Relaxed structures from a DFT study of these cases:
- Mo in place of one Si atom in the top plane of the Si-terminated NiSi2(111) surface
- Mo in place of one Si atom 1.4 Å below the Si-terminated NiSi2(111) surface
- Mo in place of one Si atom 3.0 Å below the Si-terminated NiSi2(111) surface
- Mo in place of one Si atom 4.6 Å below the Si-terminated NiSi2(111) surface

They can include metastable forms, forms that only their symmetry keeps from distorting, and reference structures, such as a clean host or a free molecule. Many lattices were held, and may come from another functional. Learned potentials proposed many of the starting structures, and made any amorphous part.

A slab (1 Mo, 16 Ni and 31 Si atoms), relaxed in rev-vdW-DF2 with the first 16 atoms held:
48
Lattice="7.6835 0 0 -3.8417 6.6541 0 0 0 24.5" pbc="T T F"
Si 0 2.218 5.5
Si 3.842 2.218 5.5
Si -1.921 5.545 5.5
Si 1.921 5.545 5.5
Ni 1.921 1.109 6.284
Ni 5.763 1.109 6.284
Ni 0 4.436 6.284
Ni 3.842 4.436 6.284
Si 0 0 7.068
Si 3.842 0 7.068
Si -1.921 3.327 7.068
Si 1.921 3.327 7.068
Si 1.921 1.109 8.637
Si 5.763 1.109 8.637
Si 0 4.436 8.637
Si 3.842 4.436 8.637
Ni 0 0 9.4
Ni -1.919 3.328 9.427
Ni 1.918 3.328 9.426
Ni 0 6.651 9.427
Si 3.842 2.218 10.218
Si 1.915 5.542 10.25
Si 0 2.225 10.25
Si -1.915 5.541 10.25
Si 0.001 0 11.687
Si -1.899 3.339 11.803
Si 1.901 3.339 11.803
Si 0.001 6.63 11.803
Ni 3.842 2.218 12.534
Ni 0.001 2.269 12.578
Ni -1.876 5.519 12.579
Ni 1.878 5.52 12.578
Si 2.018 1.165 13.352
Si 5.666 1.165 13.352
Si 3.842 4.324 13.353
Si 0.002 4.436 13.514
Mo 0.001 0 14.148
Si 3.842 2.218 14.971
Si 0.001 2.272 15.207
Si -1.873 5.518 15.207
Si 1.876 5.519 15.21
Ni 1.985 1.146 15.693
Ni 5.7 1.147 15.693
Ni 3.843 4.363 15.693
Ni 0.002 4.436 15.821
Si 3.842 0.068 16.518
Si 1.981 3.293 16.519
Si 5.706 3.294 16.518

A slab (1 Mo, 16 Ni and 31 Si atoms), relaxed in rev-vdW-DF2 with the first 16 atoms held:
48
Lattice="7.6835 0 0 -3.8417 6.6541 0 0 0 24.5" pbc="T T F"
Si 0 2.218 5.5
Si 3.842 2.218 5.5
Si -1.921 5.545 5.5
Si 1.921 5.545 5.5
Ni 1.921 1.109 6.284
Ni 5.763 1.109 6.284
Ni 0 4.436 6.284
Ni 3.842 4.436 6.284
Si 0 0 7.068
Si 3.842 0 7.068
Si -1.921 3.327 7.068
Si 1.921 3.327 7.068
Si 1.921 1.109 8.637
Si 5.763 1.109 8.637
Si 0 4.436 8.637
Si 3.842 4.436 8.637
Ni 0.012 0.007 9.409
Ni 3.829 0.007 9.409
Ni -1.921 3.327 9.448
Ni 1.921 3.313 9.409
Si 1.921 5.545 10.184
Si 0.001 2.217 10.26
Si 3.84 2.217 10.26
Si -1.921 5.547 10.26
Si 0.018 0.01 11.773
Si 3.824 0.01 11.773
Si -1.921 3.327 11.832
Si 1.921 3.306 11.773
Ni 1.921 5.545 12.453
Ni -0.003 2.219 12.618
Ni 3.844 2.219 12.618
Ni -1.921 5.542 12.618
Si 1.921 1.109 13.422
Si 5.763 1.06 13.4
Si 0.043 4.46 13.4
Si 3.8 4.46 13.4
Si -0.023 2.232 14.998
Si 3.866 2.232 14.998
Si -1.92 5.518 14.998
Mo 1.922 5.545 14.968
Ni 5.763 1.167 15.739
Ni -0.049 4.407 15.739
Ni 3.892 4.407 15.74
Ni 1.921 1.109 15.758
Si 0 0 16.353
Si 3.843 0 16.353
Si 1.921 3.328 16.353
Si -1.92 3.327 16.553

A slab (1 Mo, 16 Ni and 31 Si atoms), relaxed in rev-vdW-DF2 with the first 16 atoms held:
48
Lattice="7.6835 0 0 -3.8417 6.6541 0 0 0 24.5" pbc="T T F"
Si 0 2.218 5.5
Si 3.842 2.218 5.5
Si -1.921 5.545 5.5
Si 1.921 5.545 5.5
Ni 1.921 1.109 6.284
Ni 5.763 1.109 6.284
Ni 0 4.436 6.284
Ni 3.842 4.436 6.284
Si 0 0 7.068
Si 3.842 0 7.068
Si -1.921 3.327 7.068
Si 1.921 3.327 7.068
Si 1.921 1.109 8.637
Si 5.763 1.109 8.637
Si 0 4.436 8.637
Si 3.842 4.436 8.637
Ni 0 0.008 9.4
Ni 1.932 3.325 9.415
Ni 5.752 3.325 9.415
Ni 0 6.651 9.416
Si 0 2.24 10.24
Si 3.842 2.219 10.29
Si -1.942 5.534 10.253
Si 1.942 5.534 10.253
Si 0 6.523 11.717
Si 0 0.01 11.763
Si -1.894 3.355 11.832
Si 1.894 3.355 11.832
Ni 0 2.209 12.539
Ni 3.842 2.245 12.569
Ni -2.009 5.546 12.558
Ni 2.008 5.546 12.559
Si 1.813 1.172 13.367
Si 5.871 1.172 13.367
Si 3.842 4.415 13.426
Mo 3.841 0.02 14.156
Si 0 2.234 14.947
Si -1.949 5.386 14.981
Si 1.949 5.386 14.981
Si 3.841 2.257 15.093
Ni 1.893 1.048 15.779
Ni 5.79 1.048 15.778
Ni 3.841 4.382 15.807
Ni 0 4.387 15.854
Si 3.842 6.621 16.404
Si -1.879 3.254 16.475
Si 1.878 3.254 16.475
Si 0 6.588 16.737

A slab (1 Mo, 16 Ni and 31 Si atoms), relaxed in rev-vdW-DF2 with the first 16 atoms held:
48
Lattice="7.6835 0 0 -3.8417 6.6541 0 0 0 24.5" pbc="T T F"
Si 0 2.218 5.5
Si 3.842 2.218 5.5
Si -1.921 5.545 5.5
Si 1.921 5.545 5.5
Ni 1.921 1.109 6.284
Ni 5.763 1.109 6.284
Ni 0 4.436 6.284
Ni 3.842 4.436 6.284
Si 0 0 7.068
Si 3.842 0 7.068
Si -1.921 3.327 7.068
Si 1.921 3.327 7.068
Si 1.921 1.109 8.637
Si 5.763 1.109 8.637
Si 0 4.436 8.637
Si 3.842 4.436 8.637
Ni 0 0 9.365
Ni -1.916 3.33 9.395
Ni 1.916 3.33 9.395
Ni 0 6.649 9.395
Si 3.842 2.218 10.186
Si 0 2.148 10.277
Si -1.981 5.58 10.277
Si 1.981 5.58 10.277
Si -1.89 3.345 11.735
Si 1.89 3.345 11.735
Si 0 6.619 11.735
Ni 3.842 2.218 12.501
Ni 0 2.334 12.58
Ni -1.82 5.487 12.58
Ni 1.82 5.487 12.58
Si 1.946 1.124 13.171
Si 5.738 1.123 13.171
Si 3.842 4.407 13.171
Si 0 4.436 13.524
Mo 0 0 14.156
Si 3.842 2.218 14.864
Si 0 2.335 15.029
Si -1.82 5.487 15.029
Si 1.819 5.487 15.029
Ni 1.953 1.128 15.692
Ni 5.73 1.128 15.693
Ni 3.842 4.398 15.692
Ni 0 4.436 15.972
Si 3.842 0.07 16.433
Si 1.981 3.292 16.432
Si 5.702 3.292 16.433
Si 0 0 16.672
